Relaxed structures: Fm-3m Al(111) on Pnma Cr3C(001)

15 cells of Al(111) on 3 of Cr3C(001), with [01-1] along [110]; the film is strained by +0.4% and −1.1% in the plane and +0.4% along its normal. The learned potential PET-MAD placed the film on the substrate, for up to three pairs of terminations. DFT then relaxed up to 6 Å on each side of the interface, with the rest of the substrate held and the rest of the film rigid, and the same atoms of each slab alone.

The interface (Al90C36Cr108), relaxed in r2SCAN+rVV10:
234
Lattice="5.187 6.5582 0 -10.374 6.5582 0 0 0 40.32" pbc="T T F"
C -6.924 4.922 7.07
C -1.737 4.922 7.07
C 3.45 4.922 7.07
Cr -1.729 3.005 7.869
Cr -5.294 4.922 7.932
Cr -0.107 4.922 7.932
Cr -6.917 6.834 7.87
Cr -1.73 6.834 7.87
Cr 3.457 6.834 7.87
C -8.269 8.2 7.901
C -3.082 8.2 7.901
C 2.105 8.2 7.901
Cr -6.916 9.563 7.869
Cr -1.729 9.563 7.869
Cr -5.294 11.48 7.932
Cr -2.792 4.92 8.63
Cr 2.395 4.92 8.63
Cr -2.792 11.479 8.63
Cr -4.258 2.942 8.694
Cr 0.929 2.942 8.694
Cr -9.445 6.899 8.694
Cr -4.258 6.899 8.694
Cr 0.929 6.899 8.694
Cr -4.258 9.5 8.694
C -0.613 1.641 9.009
C -5.8 8.199 9.009
C -0.613 8.199 9.009
C -4.546 4.917 9.76
C 0.641 4.917 9.76
C -4.546 11.475 9.76
Cr -2.423 1.641 10.019
Cr -0.961 3.642 10.049
Cr -7.61 8.199 10.019
Cr -2.423 8.199 10.019
Cr -6.148 10.2 10.049
Cr -0.961 10.2 10.049
Cr -6.149 6.196 10.05
Cr -0.962 6.196 10.05
Cr 4.225 6.196 10.05
Cr 0.134 1.639 10.905
Cr -3.51 3.652 10.913
Cr 1.677 3.652 10.913
Cr -8.699 6.187 10.912
Cr -3.512 6.187 10.912
Cr 1.675 6.187 10.912
Cr -5.053 8.197 10.905
Cr 0.134 8.197 10.905
Cr -3.51 10.21 10.913
C -7.11 4.918 11.325
C -1.923 4.918 11.325
C 3.264 4.918 11.325
C -8.436 8.199 11.893
C -3.249 8.199 11.893
C 1.938 8.199 11.893
Cr -1.69 2.916 12.323
Cr -5.316 4.919 12.298
Cr -0.129 4.919 12.298
Cr -6.877 6.921 12.323
Cr -1.69 6.921 12.323
Cr 3.497 6.921 12.323
Cr -6.877 9.474 12.323
Cr -1.69 9.474 12.323
Cr -5.316 11.477 12.298
Cr -4.283 2.916 13.13
Cr 0.904 2.916 13.13
Cr -9.47 6.921 13.13
Cr -4.283 6.921 13.13
Cr 0.904 6.921 13.13
Cr -4.283 9.474 13.13
Cr -2.723 4.919 13.155
Cr 2.464 4.919 13.155
Cr -2.723 11.477 13.155
C -0.654 1.639 13.526
C -5.841 8.198 13.526
C -0.654 8.198 13.526
C -4.533 4.919 14.162
C 0.654 4.919 14.162
C -4.533 11.477 14.162
Cr -2.464 1.639 14.533
Cr -7.651 8.198 14.533
Cr -2.464 8.198 14.533
Cr -0.904 3.642 14.558
Cr -6.091 6.195 14.558
Cr -0.904 6.195 14.558
Cr 4.283 6.195 14.558
Cr -6.091 10.2 14.558
Cr -0.904 10.2 14.558
Cr 1.696 6.19 15.347
Cr 0.133 1.639 15.397
Cr -3.489 3.636 15.352
Cr 1.678 3.632 15.391
Cr -8.694 6.209 15.393
Cr -3.532 6.181 15.36
Cr -5.055 8.192 15.393
Cr 0.121 8.196 15.41
Cr -3.496 10.206 15.352
C -7.137 4.944 15.744
C -1.948 4.908 15.709
C 3.24 4.902 15.735
C -8.473 8.198 16.414
C -3.25 8.202 16.415
C 1.962 8.237 16.366
Cr -1.685 6.892 16.671
Cr -5.345 11.493 16.743
Cr -5.341 4.928 16.759
Cr -0.146 4.86 16.762
Cr 3.498 6.947 16.84
Cr -1.655 9.509 16.752
Cr -1.661 2.913 16.912
Cr -6.88 6.964 16.88
Cr -6.9 9.426 16.87
Cr -4.313 2.928 17.582
Cr -2.712 4.891 17.555
Cr 2.477 4.968 17.598
Cr -4.261 6.905 17.632
Cr 0.986 6.948 17.583
Cr -4.338 9.505 17.572
Cr -2.744 11.437 17.607
Cr 0.893 2.91 17.682
Cr -9.444 6.904 17.688
C -0.593 8.142 17.767
C -0.646 1.556 18.087
C -5.853 8.192 18.174
C 0.679 5.016 18.54
C -4.5 4.916 18.556
Cr -2.51 8.315 18.585
C -4.544 11.498 18.569
Cr -1.001 6.304 18.849
Cr -6.063 6.189 19.014
Cr -6.105 10.197 18.988
Cr 4.221 6.138 19.121
Cr -2.406 1.633 19.193
Cr -6.253 3.963 19.269
Cr -7.59 8.217 19.305
Cr -0.863 4.047 19.388
Cr -3.526 3.53 19.657
Cr 1.993 3.988 19.739
Cr -8.381 6.04 19.743
Cr -3.091 5.974 19.673
Cr 0.073 8.284 19.655
Cr 0.317 1.787 19.77
Cr 1.5 6.379 19.805
Cr -3.652 10.221 19.845
Cr -4.74 8.135 19.859
Al -1.953 8.617 21.103
Al -0.621 6.263 21.423
Al -5.159 11.761 21.445
Al -1.248 1.123 21.531
Al -6.257 6.918 21.471
Al -6.891 9.483 21.499
Al -5.017 4.141 21.619
Al 0.438 3.503 21.695
Al -2.238 4.085 21.671
Al 1.394 8.258 21.721
Al -2.444 11.263 21.75
Al 2.47 5.416 21.832
Al -8.809 7.494 21.78
Al -3.587 6.608 21.976
Al -4.34 9.221 22.07
Al -1.745 7.19 23.943
Al -2.403 2.33 23.985
Al -0.736 4.564 23.99
Al -6.209 5.434 23.96
Al -9.021 5.845 24.031
Al 3.802 6.295 24.01
Al 0.999 6.701 24.017
Al -7.281 8.041 23.982
Al -0.009 9.317 24.014
Al -5.634 10.283 24.05
Al 0.314 1.912 24.065
Al 2.004 4.07 24.087
Al -3.486 4.944 24.082
Al -2.734 9.804 24.112
Al -4.54 7.623 24.198
Al 0.072 0.338 26.347
Al 1.801 2.524 26.347
Al -0.966 2.961 26.347
Al -3.732 3.398 26.347
Al 3.53 4.71 26.347
Al 0.763 5.147 26.347
Al -2.003 5.584 26.347
Al -4.77 6.021 26.347
Al -7.536 6.459 26.347
Al 2.492 7.333 26.347
Al -0.274 7.77 26.347
Al -3.041 8.207 26.347
Al -5.807 8.645 26.347
Al -1.312 10.393 26.347
Al -4.078 10.831 26.347
Al -1.196 1.358 28.654
Al 0.533 3.544 28.654
Al -2.234 3.981 28.654
Al -5 4.418 28.654
Al 2.262 5.73 28.654
Al -0.505 6.167 28.654
Al -3.271 6.604 28.654
Al -6.038 7.042 28.654
Al -8.804 7.479 28.654
Al 1.224 8.353 28.654
Al -1.542 8.79 28.654
Al -4.309 9.228 28.654
Al -7.075 9.665 28.654
Al -2.58 11.414 28.654
Al -5.346 11.851 28.654
Al 0.31 1.944 30.955
Al -2.456 2.381 30.955
Al 2.039 4.13 30.955
Al -0.727 4.567 30.955
Al -3.494 5.004 30.955
Al -6.26 5.442 30.955
Al -9.027 5.879 30.955
Al 3.768 6.316 30.955
Al 1.002 6.753 30.955
Al -1.765 7.19 30.955
Al -4.531 7.628 30.955
Al -7.298 8.065 30.955
Al -0.036 9.376 30.955
Al -2.802 9.814 30.955
Al -5.569 10.251 30.955
Al 0.09 0.344 33.278
Al 1.819 2.53 33.278
Al -0.947 2.967 33.278
Al -3.714 3.405 33.278
Al 3.548 4.716 33.278
Al 0.782 5.153 33.278
Al -1.985 5.591 33.278
Al -4.751 6.028 33.278
Al -7.517 6.465 33.278
Al 2.511 7.339 33.278
Al -0.256 7.777 33.278
Al -3.022 8.214 33.278
Al -5.788 8.651 33.278
Al -1.293 10.4 33.278
Al -4.059 10.837 33.278

The strained slab of Fm-3m Al(111) alone (Al90), relaxed in r2SCAN+rVV10:
90
Lattice="5.187 6.5582 0 -10.374 6.5582 0 0 0 25.6" pbc="T T F"
Al -1.155 1.334 6.961
Al 0.575 3.52 6.961
Al -2.192 3.957 6.961
Al -4.958 4.394 6.961
Al 2.304 5.706 6.961
Al -0.463 6.143 6.961
Al -3.229 6.58 6.961
Al -5.996 7.017 6.961
Al -8.762 7.455 6.961
Al 1.266 8.329 6.961
Al -1.5 8.766 6.961
Al -4.267 9.203 6.961
Al -7.033 9.641 6.961
Al -2.538 11.389 6.961
Al -5.304 11.827 6.961
Al 0.346 1.908 9.342
Al -2.42 2.345 9.342
Al 2.075 4.094 9.342
Al -0.691 4.531 9.342
Al -3.458 4.968 9.342
Al -6.224 5.406 9.342
Al -8.99 5.843 9.342
Al 3.804 6.28 9.342
Al 1.038 6.717 9.342
Al -1.729 7.154 9.342
Al -4.495 7.592 9.342
Al -7.261 8.029 9.342
Al 0.001 9.341 9.342
Al -2.766 9.778 9.342
Al -5.532 10.215 9.342
Al 0.105 0.314 11.647
Al 1.834 2.501 11.647
Al -0.932 2.938 11.647
Al -3.699 3.375 11.647
Al 3.563 4.687 11.647
Al 0.797 5.124 11.647
Al -1.97 5.561 11.647
Al -4.736 5.998 11.647
Al -7.502 6.436 11.647
Al 2.526 7.31 11.647
Al -0.24 7.747 11.647
Al -3.007 8.184 11.647
Al -5.773 8.622 11.647
Al -1.278 10.37 11.647
Al -4.044 10.808 11.647
Al -1.163 1.335 13.953
Al 0.566 3.521 13.953
Al -2.2 3.958 13.953
Al -4.966 4.395 13.953
Al 2.295 5.707 13.953
Al -0.471 6.144 13.953
Al -3.237 6.581 13.953
Al -6.004 7.019 13.953
Al -8.77 7.456 13.953
Al 1.258 8.33 13.953
Al -1.508 8.767 13.953
Al -4.275 9.204 13.953
Al -7.041 9.642 13.953
Al -2.546 11.391 13.953
Al -5.312 11.828 13.953
Al 0.344 1.921 16.255
Al -2.422 2.358 16.255
Al 2.073 4.107 16.255
Al -0.693 4.544 16.255
Al -3.46 4.981 16.255
Al -6.226 5.418 16.255
Al -8.993 5.856 16.255
Al 3.802 6.293 16.255
Al 1.036 6.73 16.255
Al -1.731 7.167 16.255
Al -4.497 7.604 16.255
Al -7.264 8.042 16.255
Al -0.002 9.353 16.255
Al -2.768 9.79 16.255
Al -5.535 10.228 16.255
Al 0.124 0.321 18.578
Al 1.853 2.507 18.578
Al -0.913 2.944 18.578
Al -3.68 3.381 18.578
Al 3.582 4.693 18.578
Al 0.816 5.13 18.578
Al -1.951 5.567 18.578
Al -4.717 6.005 18.578
Al -7.484 6.442 18.578
Al 2.545 7.316 18.578
Al -0.222 7.753 18.578
Al -2.988 8.191 18.578
Al -5.755 8.628 18.578
Al -1.259 10.377 18.578
Al -4.026 10.814 18.578

The interface (Al90C36Cr108), relaxed in r2SCAN+rVV10:
234
Lattice="5.187 6.5582 0 -10.374 6.5582 0 0 0 40.32" pbc="T T F"
Cr -5.44 4.919 7.418
Cr -0.253 4.919 7.418
Cr -5.44 11.477 7.418
Cr -1.687 2.986 7.521
Cr -6.879 6.846 7.524
Cr -1.692 6.846 7.524
Cr 3.495 6.846 7.524
C -8.258 8.198 7.467
C -3.071 8.198 7.467
C 2.116 8.198 7.467
Cr -6.874 9.545 7.521
Cr -1.687 9.545 7.521
Cr -4.25 2.961 8.194
Cr 0.937 2.961 8.194
Cr -2.707 4.918 8.168
Cr 2.48 4.918 8.168
Cr -9.439 6.878 8.195
Cr -4.252 6.878 8.195
Cr 0.935 6.878 8.195
Cr -4.25 9.519 8.194
Cr -2.707 11.476 8.168
C -0.582 1.641 8.581
C -5.769 8.2 8.581
C -0.582 8.2 8.581
C -4.508 4.918 9.177
C 0.679 4.918 9.177
C -4.508 11.477 9.177
Cr -2.426 1.644 9.555
Cr -0.939 3.663 9.6
Cr -6.128 6.178 9.6
Cr -0.941 6.177 9.6
Cr 4.246 6.178 9.6
Cr -7.613 8.202 9.555
Cr -2.426 8.202 9.555
Cr -6.126 10.222 9.6
Cr -0.939 10.222 9.6
Cr 0.156 1.64 10.439
Cr -3.521 3.673 10.439
Cr 1.666 3.673 10.439
Cr -8.707 6.168 10.435
Cr -3.52 6.168 10.435
Cr 1.667 6.168 10.435
Cr -5.031 8.199 10.439
Cr 0.156 8.199 10.439
Cr -3.521 10.231 10.439
C -7.114 4.92 10.874
C -1.927 4.92 10.874
C 3.26 4.919 10.874
C -8.434 8.199 11.434
C -3.247 8.199 11.434
C 1.94 8.199 11.434
Cr -1.679 2.897 11.835
Cr -6.865 6.942 11.833
Cr -1.678 6.942 11.833
Cr 3.509 6.942 11.833
Cr -6.866 9.455 11.835
Cr -1.679 9.455 11.835
Cr -5.335 4.922 11.864
Cr -0.148 4.921 11.864
Cr -5.335 11.48 11.864
Cr -4.283 2.916 12.68
Cr 0.904 2.916 12.68
Cr -2.723 4.919 12.705
Cr 2.464 4.919 12.705
Cr -9.47 6.921 12.68
Cr -4.283 6.921 12.68
Cr 0.904 6.921 12.68
Cr -4.283 9.474 12.68
Cr -2.723 11.477 12.705
C -0.654 1.639 13.076
C -5.841 8.198 13.076
C -0.654 8.198 13.076
C -4.533 4.919 13.712
C 0.654 4.919 13.712
C -4.533 11.477 13.712
Cr -2.464 1.639 14.083
Cr -0.904 3.642 14.108
Cr -6.091 6.195 14.108
Cr -0.904 6.195 14.108
Cr 4.283 6.195 14.108
Cr -7.651 8.198 14.083
Cr -2.464 8.198 14.083
Cr -6.091 10.2 14.108
Cr -0.904 10.2 14.108
Cr 0.13 1.632 14.946
Cr 1.701 3.646 14.918
Cr -3.521 3.651 14.917
Cr -8.674 6.181 14.935
Cr -3.515 6.201 14.919
Cr 1.692 6.179 14.921
Cr -5.058 8.205 14.942
Cr 0.145 8.202 14.933
Cr -3.489 10.209 14.944
C -1.962 4.938 15.273
C 3.255 4.899 15.335
C -7.12 4.915 15.355
C -8.429 8.204 15.921
C -3.27 8.213 15.917
C 1.941 8.185 15.972
Cr -1.674 2.93 16.263
Cr -5.329 4.923 16.329
Cr -0.162 4.909 16.273
Cr 3.536 6.883 16.279
Cr -5.301 11.457 16.32
Cr -6.858 6.949 16.374
Cr -1.699 6.981 16.381
Cr -1.679 9.44 16.405
Cr -6.853 9.458 16.376
Cr 0.909 2.915 17.129
Cr -2.768 4.927 17.112
Cr 0.855 6.889 17.116
Cr -4.31 2.925 17.164
Cr 2.448 4.896 17.201
Cr -9.434 6.939 17.165
Cr -4.219 6.949 17.201
Cr -4.232 9.45 17.193
Cr -2.717 11.496 17.247
C -0.632 1.643 17.441
C -5.84 8.208 17.625
C -0.679 8.188 17.692
C 0.567 4.876 18.111
Cr 2.604 8.183 18.142
C -4.524 4.92 18.172
C -4.598 11.519 18.169
Cr -1.043 3.6 18.543
Cr -0.994 6.136 18.48
Cr -6.062 6.24 18.564
Cr 4.202 6.254 18.558
Cr -6.079 10.188 18.587
Cr -0.903 10.203 18.613
Cr -7.69 8.214 18.694
Cr -2.427 8.201 18.817
Cr 0.051 1.673 19.31
Cr 1.65 3.579 19.287
C 3.066 4.887 19.28
C -7.273 4.995 19.336
Cr 1.637 6.168 19.288
Cr -3.453 3.686 19.374
Cr -3.377 6.145 19.363
Cr -8.693 6.32 19.359
Cr 0.324 8.13 19.433
Cr -4.94 8.226 19.399
Cr -3.483 10.235 19.375
C -1.795 4.896 19.862
Al -2.116 1.695 20.634
Al -5.387 5.167 20.909
Al -1.272 6.811 20.916
Al -0.17 4.134 21.016
Al -6.606 7.588 21.086
Al -1.783 9.411 21.104
Al 4.891 6.323 21.192
Al 1.386 1.903 21.323
Al 2.766 4.384 21.342
Al -5.017 9.954 21.362
Al -8.136 5.295 21.509
Al -3.767 7.502 21.477
Al -2.847 4.806 21.595
Al 0.79 9.258 21.613
Al 1.243 6.6 21.673
Al 3.335 7.274 23.49
Al -0.115 2.885 23.613
Al -5.72 3.782 23.646
Al -1.091 5.524 23.565
Al -6.69 6.347 23.617
Al -2.182 8.098 23.624
Al -7.674 8.971 23.614
Al -6.008 11.204 23.626
Al -9.456 6.802 23.682
Al -4.987 8.525 23.737
Al -2.846 3.304 23.789
Al 1.631 5.023 23.771
Al -3.966 5.931 23.764
Al -3.28 10.67 23.786
Al 0.545 7.739 23.868
Al -0.372 1.286 26.003
Al 1.357 3.472 26.003
Al -1.409 3.909 26.003
Al -4.176 4.346 26.003
Al -6.942 4.784 26.003
Al 3.086 5.658 26.003
Al 0.32 6.095 26.003
Al -2.447 6.533 26.003
Al -5.213 6.97 26.003
Al -7.98 7.407 26.003
Al 2.049 8.281 26.003
Al -0.718 8.719 26.003
Al -3.484 9.156 26.003
Al -6.25 9.593 26.003
Al -4.521 11.779 26.003
Al 1.127 1.869 28.31
Al -1.64 2.306 28.31
Al 2.856 4.055 28.31
Al 0.089 4.492 28.31
Al -2.677 4.929 28.31
Al -5.444 5.367 28.31
Al -8.21 5.804 28.31
Al 4.585 6.241 28.31
Al 1.818 6.678 28.31
Al -0.948 7.115 28.31
Al -3.715 7.553 28.31
Al -6.481 7.99 28.31
Al 0.781 9.302 28.31
Al -1.986 9.739 28.31
Al -4.752 10.176 28.31
Al -0.133 2.892 30.612
Al -2.9 3.329 30.612
Al -5.666 3.767 30.612
Al 1.596 5.078 30.612
Al -1.171 5.515 30.612
Al -3.937 5.953 30.612
Al -6.704 6.39 30.612
Al -9.47 6.827 30.612
Al 3.325 7.264 30.612
Al 0.558 7.702 30.612
Al -2.208 8.139 30.612
Al -4.975 8.576 30.612
Al -7.741 9.013 30.612
Al -3.246 10.762 30.612
Al -6.012 11.199 30.612
Al -0.353 1.292 32.934
Al 1.376 3.478 32.934
Al -1.391 3.916 32.934
Al -4.157 4.353 32.934
Al -6.923 4.79 32.934
Al 3.105 5.664 32.934
Al 0.338 6.102 32.934
Al -2.428 6.539 32.934
Al -5.194 6.976 32.934
Al -7.961 7.413 32.934
Al 2.067 8.288 32.934
Al -0.699 8.725 32.934
Al -3.465 9.162 32.934
Al -6.232 9.599 32.934
Al -4.503 11.786 32.934

The interface (Al90C36Cr108), relaxed in r2SCAN+rVV10:
234
Lattice="5.187 6.5582 0 -10.374 6.5582 0 0 0 40.32" pbc="T T F"
Cr -5.427 4.915 7.361
Cr -0.24 4.915 7.361
Cr -5.427 11.473 7.361
Cr -1.814 3 7.483
Cr -7.024 6.865 7.496
Cr -1.837 6.865 7.496
Cr 3.35 6.865 7.496
Cr -7.001 9.558 7.483
Cr -1.814 9.558 7.483
Cr -2.721 4.921 8.067
Cr 2.466 4.921 8.067
Cr -2.721 11.479 8.067
Cr -4.189 2.911 8.175
Cr 0.998 2.911 8.175
Cr -9.389 6.925 8.18
Cr -4.202 6.925 8.18
Cr 0.985 6.925 8.18
Cr -4.189 9.469 8.175
C -0.622 1.646 8.517
C -5.809 8.204 8.517
C -0.622 8.204 8.517
C -4.505 4.917 9.098
C 0.682 4.917 9.098
C -4.505 11.475 9.098
Cr -2.427 1.641 9.543
Cr -0.921 3.642 9.491
Cr -6.111 6.196 9.489
Cr -0.924 6.196 9.489
Cr 4.263 6.196 9.489
Cr -7.614 8.199 9.543
Cr -2.427 8.199 9.543
Cr -6.108 10.2 9.491
Cr -0.921 10.2 9.491
Cr 0.146 1.639 10.402
Cr -3.514 3.676 10.369
Cr 1.673 3.676 10.369
Cr -8.702 6.162 10.367
Cr -3.515 6.162 10.367
Cr 1.672 6.162 10.367
Cr -5.041 8.197 10.402
Cr 0.146 8.197 10.402
Cr -3.514 10.235 10.369
C -7.095 4.919 10.786
C -1.908 4.919 10.786
C 3.279 4.919 10.786
C -8.435 8.199 11.395
C -3.248 8.199 11.395
C 1.939 8.199 11.395
Cr -1.674 2.909 11.778
Cr -5.335 4.921 11.79
Cr -0.148 4.921 11.79
Cr -6.86 6.93 11.777
Cr -1.673 6.93 11.777
Cr 3.514 6.93 11.777
Cr -6.861 9.467 11.778
Cr -1.674 9.467 11.778
Cr -5.335 11.479 11.79
Cr -4.283 2.916 12.614
Cr 0.904 2.916 12.614
Cr -2.723 4.919 12.639
Cr 2.464 4.919 12.639
Cr -9.47 6.921 12.614
Cr -4.283 6.921 12.614
Cr 0.904 6.921 12.614
Cr -4.283 9.474 12.614
Cr -2.723 11.477 12.639
C -0.654 1.639 13.01
C -5.841 8.198 13.01
C -0.654 8.198 13.01
C -4.533 4.919 13.646
C 0.654 4.919 13.646
C -4.533 11.477 13.646
Cr -2.464 1.639 14.017
Cr -0.904 3.642 14.042
Cr -6.091 6.195 14.042
Cr -0.904 6.195 14.042
Cr 4.283 6.195 14.042
Cr -7.651 8.198 14.017
Cr -2.464 8.198 14.017
Cr -6.091 10.2 14.042
Cr -0.904 10.2 14.042
Cr 0.142 1.639 14.871
Cr -3.496 3.649 14.862
Cr 1.693 3.652 14.857
Cr -8.683 6.185 14.86
Cr -3.499 6.185 14.86
Cr 1.692 6.183 14.861
Cr -5.052 8.198 14.872
Cr 0.141 8.194 14.869
Cr -3.499 10.208 14.86
C -7.131 4.919 15.278
C -1.945 4.923 15.271
C 3.249 4.919 15.275
C -8.416 8.201 15.886
C -3.245 8.2 15.879
C 1.963 8.197 15.907
Cr -1.653 2.928 16.248
Cr 3.54 6.909 16.241
Cr -5.332 4.916 16.254
Cr -0.139 4.911 16.257
Cr -6.858 6.918 16.252
Cr -1.687 6.92 16.266
Cr -6.856 9.488 16.258
Cr -1.685 9.474 16.266
Cr -5.323 11.473 16.271
Cr 0.877 6.905 17.045
Cr -4.308 2.923 17.061
Cr 0.924 2.925 17.071
Cr -9.449 6.918 17.078
Cr -4.278 6.913 17.069
Cr -4.266 9.48 17.09
Cr -2.754 4.908 17.157
Cr 2.435 4.926 17.154
Cr -2.758 11.476 17.163
C -5.843 8.204 17.441
C -0.622 1.645 17.463
C -0.687 8.195 17.475
C -4.605 4.901 18.117
C 0.585 4.916 18.133
C -4.585 11.498 18.143
Cr -2.528 1.642 18.267
Cr -7.684 8.207 18.391
Cr -2.532 8.181 18.445
Cr -0.919 3.602 18.511
Cr -6.121 6.207 18.482
Cr -0.959 6.21 18.488
Cr 4.254 6.252 18.479
Cr -6.122 10.195 18.493
Cr -0.958 10.164 18.509
C -7.314 4.917 19.232
C -2.129 4.89 19.221
C 3.074 4.965 19.25
Cr 0.152 1.654 19.326
Cr -3.524 3.573 19.276
Cr 1.687 3.647 19.322
Cr -3.538 6.199 19.329
Cr 1.652 6.264 19.27
Cr -5.126 8.201 19.292
Cr 0.06 8.171 19.317
Cr -3.537 10.175 19.349
Cr -8.681 6.246 19.376
C 1.889 8.186 20.007
C -8.361 8.244 20.175
C -3.367 8.153 20.22
Al -5.486 11.695 20.778
Al -5.189 4.71 20.931
Al -1.668 1.114 20.98
Al -6.608 7.045 20.988
Al -1.675 8.905 21.05
Al -0.412 6.401 21.216
Al -7.139 9.525 21.238
Al 0.062 3.408 21.328
Al -2.413 4.504 21.332
Al 2.08 5.313 21.493
Al -2.83 11.411 21.486
Al 1.05 8.898 21.609
Al -4.542 9.271 21.555
Al -3.554 6.824 21.728
Al -9.361 7.341 21.657
Al 3.699 6.401 23.521
Al -6.335 5.569 23.562
Al -2.508 2.463 23.712
Al -0.826 4.686 23.674
Al 0.926 6.836 23.686
Al -1.809 7.292 23.697
Al -7.416 8.104 23.68
Al -5.739 10.366 23.686
Al 0.17 2.061 23.796
Al 1.922 4.151 23.812
Al -3.599 5.063 23.778
Al -9.142 5.901 23.837
Al -4.677 7.754 23.848
Al -0.203 9.524 23.794
Al -2.895 9.895 23.755
Al -0.058 0.452 26.042
Al 1.671 2.638 26.042
Al -1.095 3.075 26.042
Al -3.861 3.513 26.042
Al 3.4 4.824 26.042
Al 0.634 5.261 26.042
Al -2.132 5.698 26.042
Al -4.899 6.136 26.042
Al -7.665 6.573 26.042
Al 2.363 7.447 26.042
Al -0.403 7.885 26.042
Al -3.17 8.322 26.042
Al -5.936 8.759 26.042
Al -1.441 10.508 26.042
Al -4.207 10.945 26.042
Al -1.325 1.472 28.349
Al 0.404 3.658 28.349
Al -2.363 4.095 28.349
Al -5.129 4.533 28.349
Al 2.133 5.844 28.349
Al -0.634 6.281 28.349
Al -3.4 6.719 28.349
Al -6.167 7.156 28.349
Al -8.933 7.593 28.349
Al 1.095 8.468 28.349
Al -1.671 8.905 28.349
Al -4.438 9.342 28.349
Al -7.204 9.779 28.349
Al -2.709 11.528 28.349
Al -5.475 11.965 28.349
Al 0.181 2.058 30.65
Al -2.585 2.495 30.65
Al 1.91 4.244 30.65
Al -0.856 4.681 30.65
Al -3.623 5.119 30.65
Al -6.389 5.556 30.65
Al -9.156 5.993 30.65
Al 3.639 6.43 30.65
Al 0.873 6.867 30.65
Al -1.894 7.305 30.65
Al -4.66 7.742 30.65
Al -7.427 8.179 30.65
Al -0.165 9.491 30.65
Al -2.931 9.928 30.65
Al -5.698 10.365 30.65
Al -0.039 0.458 32.973
Al 1.69 2.644 32.973
Al -1.076 3.082 32.973
Al -3.843 3.519 32.973
Al 3.419 4.83 32.973
Al 0.653 5.268 32.973
Al -2.114 5.705 32.973
Al -4.88 6.142 32.973
Al -7.646 6.579 32.973
Al 2.382 7.454 32.973
Al -0.385 7.891 32.973
Al -3.151 8.328 32.973
Al -5.918 8.765 32.973
Al -1.422 10.514 32.973
Al -4.188 10.951 32.973
